Relaxed point defects in Sc2O3 (Ia-3)

Each is one defect in a periodic cell, named by the atoms that it adds and removes. Nearby atoms may have rearranged, and its site needn't be the most stable one. Unless it was free, the lattice is the bulk crystal's, which may come from another functional.

F in place of one O atom (FO47Sc32, charge -1), loosely relaxed in r2SCAN:
80
Lattice="0 0 -9.8356 0 9.8356 0 9.8356 0 0" pbc="T T T"
Sc 7.386 0.348 -9.824
Sc 2.488 9.493 -9.805
Sc 4.908 2.461 -9.478
Sc -0.001 7.38 -9.492
O 6.398 3.737 -8.76
O 1.52 6.104 -8.764
O 8.328 8.651 -8.776
O 3.39 1.186 -8.697
O 1.013 3.444 -8.683
O 5.985 6.42 -8.68
O 3.858 8.304 -8.665
O 8.769 1.505 -8.643
O 6.079 1.041 -8.386
O 3.697 3.865 -8.316
O 8.67 5.959 -8.343
O 1.173 8.784 -8.314
Sc 2.322 2.509 -7.476
Sc 9.486 -0.001 -7.367
Sc 0.318 4.95 -7.351
Sc 5.25 4.924 -7.386
Sc 7.398 7.335 -7.378
Sc 2.472 7.413 -7.383
Sc 4.672 0.076 -7.255
Sc 7.262 2.356 -7.259
O 6.061 8.604 -6.564
O 1.196 1.066 -6.432
O 8.645 3.859 -6.407
O 3.731 6.007 -6.441
F 3.68 1.727 -6.078
O 5.931 3.471 -6.077
O 1.051 6.464 -6.083
O 8.741 8.324 -6.092
O 8.402 1.175 -5.954
O 1.502 3.763 -6.005
O 6.438 6.072 -5.976
O 3.397 8.743 -5.971
Sc 9.829 2.478 -5.251
Sc 4.912 7.368 -5.289
Sc 7.195 9.584 -5.05
Sc 2.394 0.324 -4.857
Sc 7.372 4.574 -4.913
Sc 2.453 5.269 -4.913
Sc 5.089 2.331 -4.584
Sc 9.785 7.407 -4.561
O 3.378 3.75 -3.86
O 8.308 6.093 -3.855
O 3.841 6.443 -3.753
O 5.962 8.324 -3.779
O 1.512 8.674 -3.843
O 6.565 1.153 -3.678
O 1.056 1.52 -3.724
O 8.785 3.415 -3.72
O 3.772 1.051 -3.447
O 6.1 3.825 -3.389
O 1.162 6.002 -3.393
O 8.674 8.763 -3.358
Sc 2.479 2.473 -2.478
Sc 4.563 4.899 -2.49
Sc 9.488 4.933 -2.45
Sc 2.461 7.379 -2.453
Sc 7.377 7.402 -2.484
Sc 7.389 2.483 -2.403
Sc 0.325 9.831 -2.435
Sc 5.293 9.831 -2.443
O 8.678 1.075 -1.485
O 1.177 3.859 -1.525
O 6.079 5.977 -1.537
O 3.749 8.779 -1.521
O 3.85 3.404 -1.171
O 8.762 6.449 -1.174
O 1.081 8.32 -1.158
O 5.97 1.535 -1.148
O 3.395 6.092 -1.078
O 6.439 8.665 -1.067
O 1.539 1.18 -1.043
O 8.341 3.763 -1.029
Sc 9.821 2.45 -0.343
Sc 4.92 7.381 -0.343
Sc 2.452 4.596 -0.02
Sc 7.355 5.257 0.001

F in place of one O atom (FO95Sc64, charge +1), relaxed in r2SCAN:
160
Lattice="-9.8356 -9.8356 0 -9.8356 0 -9.8356 0 -9.8356 -9.8356" pbc="T T T"
O -11.356 -11.004 -18.602
O -13.695 -13.237 -18.501
O -15.944 -15.831 -18.142
Sc -17.301 -17.174 -17.293
Sc -14.41 -14.748 -17.213
Sc -12.298 -12.296 -17.215
Sc -10.183 -9.841 -17.213
O -15.923 -13.684 -16.279
O -13.58 -10.901 -16.273
O -8.621 -8.771 -16.266
F -15.786 -18.113 -15.941
O -13.721 -16.302 -15.91
O -10.901 -11.357 -15.927
O -18.133 -15.932 -15.834
O -13.236 -13.596 -15.824
O -11.335 -8.665 -15.819
Sc -14.752 -12.291 -15.106
Sc -9.838 -7.371 -15.1
Sc -12.286 -15.102 -14.759
Sc -17.206 -14.395 -14.758
Sc -12.293 -10.185 -14.753
Sc -7.44 -9.533 -14.705
Sc -9.852 -12.306 -14.407
Sc -14.692 -17.157 -14.324
O -13.225 -18.491 -13.685
O -16.265 -15.928 -13.694
O -11.36 -13.588 -13.692
O -8.324 -11.012 -13.689
O -13.229 -8.664 -13.687
O -10.902 -16.273 -13.583
O -15.82 -13.233 -13.585
O -13.689 -11.353 -13.584
O -8.781 -8.328 -13.577
O -10.897 -6.438 -13.583
O -6.084 -8.773 -13.307
O -13.579 -15.816 -13.22
O -18.497 -13.692 -13.236
O -8.668 -13.685 -13.233
O -11.006 -10.906 -13.233
Sc -12.276 -17.218 -12.281
Sc -10.187 -14.752 -12.294
Sc -15.117 -14.742 -12.284
Sc -17.215 -12.293 -12.299
Sc -12.297 -12.294 -12.297
Sc -7.375 -12.301 -12.287
Sc -14.404 -9.832 -12.295
Sc -9.501 -9.84 -12.275
Sc -4.563 -9.84 -12.298
Sc -12.296 -7.374 -12.292
Sc -7.382 -7.38 -12.293
Sc -10.186 -4.916 -12.293
O -11.002 -18.608 -11.353
O -8.666 -15.817 -11.355
O -13.586 -13.692 -11.358
O -15.926 -10.901 -11.355
O -6.089 -10.89 -11.367
O -11.008 -8.77 -11.351
O -8.663 -5.989 -11.362
O -10.902 -13.231 -11.007
O -18.606 -11.354 -11.005
O -8.769 -11.355 -11.005
O -13.691 -8.312 -10.999
O -3.854 -8.317 -11.01
O -5.988 -6.444 -11.012
O -10.902 -3.399 -11.004
O -11.354 -15.927 -10.901
O -16.275 -13.585 -10.904
O -6.436 -13.578 -10.903
O -13.232 -11.005 -10.903
O -3.398 -11.001 -10.904
O -8.314 -8.664 -10.903
O -11.357 -6.086 -10.898
Sc -9.843 -17.218 -10.199
Sc -14.745 -12.304 -10.204
Sc -4.914 -12.288 -10.188
Sc -9.837 -7.372 -10.185
Sc -7.377 -15.087 -9.851
Sc -12.293 -14.401 -9.835
Sc -17.223 -10.191 -9.845
Sc -7.374 -10.181 -9.833
Sc -12.292 -9.485 -9.838
Sc -2.459 -9.486 -9.831
Sc -7.38 -5.27 -9.834
Sc -12.298 -4.567 -9.836
Sc -9.837 -12.288 -9.486
Sc -14.756 -7.376 -9.482
Sc -4.914 -7.373 -9.483
Sc -9.842 -2.461 -9.487
O -8.316 -13.578 -8.772
O -11.357 -11.003 -8.77
O -6.434 -8.66 -8.769
O -13.248 -6.091 -8.763
O -3.394 -6.083 -8.767
O -8.316 -3.743 -8.767
O -8.788 -16.262 -8.674
O -13.684 -13.226 -8.668
O -15.816 -11.374 -8.678
O -5.982 -11.35 -8.67
O -16.276 -8.68 -8.722
O -10.908 -8.311 -8.665
O -1.053 -8.317 -8.663
O -8.772 -6.435 -8.667
O -11.003 -13.684 -8.315
O -8.665 -10.896 -8.317
O -13.593 -8.779 -8.31
O -3.74 -8.764 -8.313
O -6.086 -5.978 -8.317
O -11.009 -3.853 -8.317
O -8.664 -1.066 -8.316
Sc -15.078 -9.925 -7.457
Sc -9.491 -14.728 -7.369
Sc -12.285 -12.298 -7.376
Sc -7.375 -12.286 -7.38
Sc -10.185 -9.833 -7.377
Sc -5.266 -9.831 -7.376
Sc -12.293 -7.381 -7.378
Sc -7.377 -7.374 -7.375
Sc -2.452 -7.371 -7.376
Sc -9.489 -4.919 -7.381
Sc -4.566 -4.911 -7.377
Sc -7.39 -2.463 -7.374
O -13.58 -10.9 -6.447
O -8.666 -8.767 -6.436
O -11.018 -5.985 -6.442
O -1.161 -5.977 -6.432
O -6.088 -3.83 -6.436
O -8.767 -13.231 -6.085
O -10.898 -11.355 -6.085
O -5.981 -8.311 -6.088
O -3.847 -6.433 -6.088
O -8.772 -3.393 -6.09
O -6.436 -11.004 -5.985
O -11.358 -8.664 -5.984
O -8.32 -6.081 -5.983
O -3.398 -3.741 -5.978
O -6.423 -1.107 -6.003
Sc -9.833 -7.376 -5.268
Sc -4.912 -2.454 -5.265
Sc -12.281 -10.187 -4.918
Sc -7.373 -9.482 -4.919
Sc -2.459 -5.265 -4.914
Sc -7.377 -4.562 -4.916
Sc -9.833 -12.294 -4.563
Sc -4.914 -7.374 -4.567
O -8.314 -11.004 -3.852
O -6.435 -6.081 -3.852
O -1.518 -3.746 -3.85
O -3.845 -1.512 -3.753
O -8.767 -8.311 -3.744
O -5.982 -3.387 -3.749
O -11.003 -10.898 -3.398
O -6.085 -8.765 -3.397
O -3.744 -5.981 -3.395
Sc -9.48 -9.835 -2.463
Sc -7.37 -7.372 -2.46
Sc -5.261 -4.914 -2.461
Sc -2.454 -2.458 -2.457
O -3.747 -3.847 -1.52
O -5.981 -6.432 -1.164
O -8.307 -8.663 -1.058

F in place of one O atom (FO47Sc32, charge -1), loosely relaxed in HSE06:
80
Lattice="0 0 -9.8356 0 9.8356 0 9.8356 0 0" pbc="T T T"
Sc 7.383 0.351 -9.826
Sc 7.358 5.254 -9.833
Sc 2.487 9.491 -9.804
Sc 4.907 2.461 -9.48
Sc -0.001 7.38 -9.489
O 6.395 3.737 -8.756
O 1.519 6.102 -8.761
O 8.329 8.656 -8.776
O 3.39 1.185 -8.692
O 1.017 3.443 -8.684
O 5.989 6.415 -8.687
O 3.848 8.295 -8.676
O 8.764 1.501 -8.643
O 6.075 1.046 -8.398
O 3.7 3.865 -8.319
O 8.668 5.967 -8.34
O 1.17 8.781 -8.315
Sc 2.324 2.511 -7.476
Sc 5.256 4.925 -7.382
Sc 0.315 4.95 -7.355
Sc 7.392 7.343 -7.377
Sc 2.47 7.415 -7.383
Sc 9.485 9.832 -7.365
Sc 4.687 0.071 -7.254
Sc 7.25 2.347 -7.248
O 6.06 8.603 -6.561
O 1.195 1.07 -6.43
O 8.644 3.855 -6.404
O 3.737 6.016 -6.438
F 3.669 1.725 -6.07
O 5.934 3.482 -6.071
O 1.051 6.461 -6.081
O 8.742 8.325 -6.09
O 8.408 1.169 -5.958
O 1.498 3.769 -6.007
O 6.438 6.071 -5.979
O 3.399 8.745 -5.978
Sc 9.824 2.475 -5.255
Sc 4.919 7.378 -5.288
Sc 7.187 9.589 -5.052
Sc 2.396 0.314 -4.858
Sc 7.372 4.576 -4.912
Sc 2.455 5.276 -4.913
Sc 5.103 2.321 -4.589
Sc 9.784 7.408 -4.56
O 3.377 3.756 -3.853
O 8.309 6.09 -3.851
O 3.842 6.441 -3.757
O 5.967 8.325 -3.776
O 1.509 8.674 -3.837
O 6.563 1.147 -3.676
O 1.065 1.518 -3.73
O 8.784 3.417 -3.722
O 3.77 1.057 -3.455
O 6.099 3.826 -3.39
O 1.159 6.003 -3.392
O 8.684 8.758 -3.352
Sc 5.292 0 -2.451
Sc 2.481 2.473 -2.476
Sc 4.564 4.9 -2.488
Sc 2.464 7.379 -2.453
Sc 7.379 7.402 -2.484
Sc 7.384 2.476 -2.41
Sc 9.485 4.934 -2.449
Sc 0.331 9.832 -2.433
O 8.684 1.079 -1.482
O 1.171 3.854 -1.525
O 6.081 5.977 -1.535
O 3.753 8.778 -1.518
O 3.845 3.408 -1.168
O 8.76 6.447 -1.169
O 1.082 8.319 -1.155
O 5.97 1.534 -1.146
O 3.393 6.087 -1.079
O 6.437 8.668 -1.075
O 1.541 1.18 -1.043
O 8.337 3.761 -1.038
Sc 9.819 2.451 -0.341
Sc 4.921 7.38 -0.348
Sc 2.447 4.596 -0.022

F in place of one O atom (FO47Sc32, atomic moments summing to 0.6 μB), relaxed in HSE06:
80
Lattice="0 0 -9.8356 0 9.8356 0 9.8356 0 0" pbc="T T T"
Sc 7.372 0.355 -9.829
Sc 7.381 5.259 -9.833
Sc 2.392 9.522 -9.786
Sc 4.916 2.463 -9.481
Sc 0.002 7.37 -9.477
O 6.42 3.754 -8.753
O 1.534 6.098 -8.764
O 8.328 8.679 -8.778
O 3.469 1.141 -8.746
O 8.692 1.561 -8.671
O 1.013 3.505 -8.699
O 5.983 6.439 -8.671
O 3.853 8.296 -8.675
O 6.084 1.059 -8.304
O 3.718 3.834 -8.343
O 8.666 5.989 -8.316
O 1.17 8.7 -8.279
Sc 2.275 2.387 -7.556
Sc 4.608 9.74 -7.46
Sc 9.531 0.058 -7.442
Sc 7.368 2.46 -7.37
Sc 0.341 4.937 -7.365
Sc 5.242 4.912 -7.387
Sc 2.453 7.36 -7.371
Sc 7.4 7.378 -7.379
O 1.209 1.04 -6.36
O 8.649 3.859 -6.424
O 3.751 5.99 -6.427
O 6.102 8.757 -6.446
F 3.889 1.536 -6.119
O 5.949 3.381 -6.069
O 1.079 6.435 -6.073
O 8.782 8.314 -6.089
O 8.34 1.175 -5.995
O 1.5 3.732 -6.008
O 6.435 6.075 -5.991
O 3.433 8.713 -6
Sc 0.006 2.462 -5.253
Sc 4.93 7.373 -5.265
Sc 2.41 0.294 -4.866
Sc 7.387 4.573 -4.918
Sc 2.455 5.252 -4.927
Sc 7.41 9.484 -4.935
Sc 9.825 7.363 -4.568
Sc 4.991 2.51 -4.492
O 3.428 3.753 -3.867
O 6.466 1.174 -3.843
O 8.317 6.077 -3.845
O 3.845 6.445 -3.751
O 6 8.321 -3.759
O 1.518 8.654 -3.846
O 1.063 1.508 -3.741
O 8.773 3.397 -3.742
O 3.772 1.072 -3.481
O 6.1 3.845 -3.378
O 1.17 5.978 -3.395
O 8.675 8.759 -3.402
Sc 2.465 2.465 -2.479
Sc 4.565 4.933 -2.455
Sc 7.384 7.375 -2.457
Sc 0.35 9.829 -2.45
Sc 5.271 9.83 -2.464
Sc 7.417 2.45 -2.425
Sc 9.492 4.9 -2.439
Sc 2.459 7.378 -2.441
O 8.685 1.045 -1.502
O 1.186 3.832 -1.532
O 6.086 5.988 -1.523
O 3.746 8.781 -1.527
O 5.988 1.518 -1.17
O 3.859 3.401 -1.186
O 8.766 6.429 -1.165
O 1.057 8.321 -1.157
O 1.578 1.159 -1.147
O 8.325 3.741 -1.055
O 3.403 6.091 -1.076
O 6.436 8.668 -1.075
Sc 4.92 7.382 -0.368
Sc 0.061 2.388 -0.316
Sc 2.459 4.589 -0.012
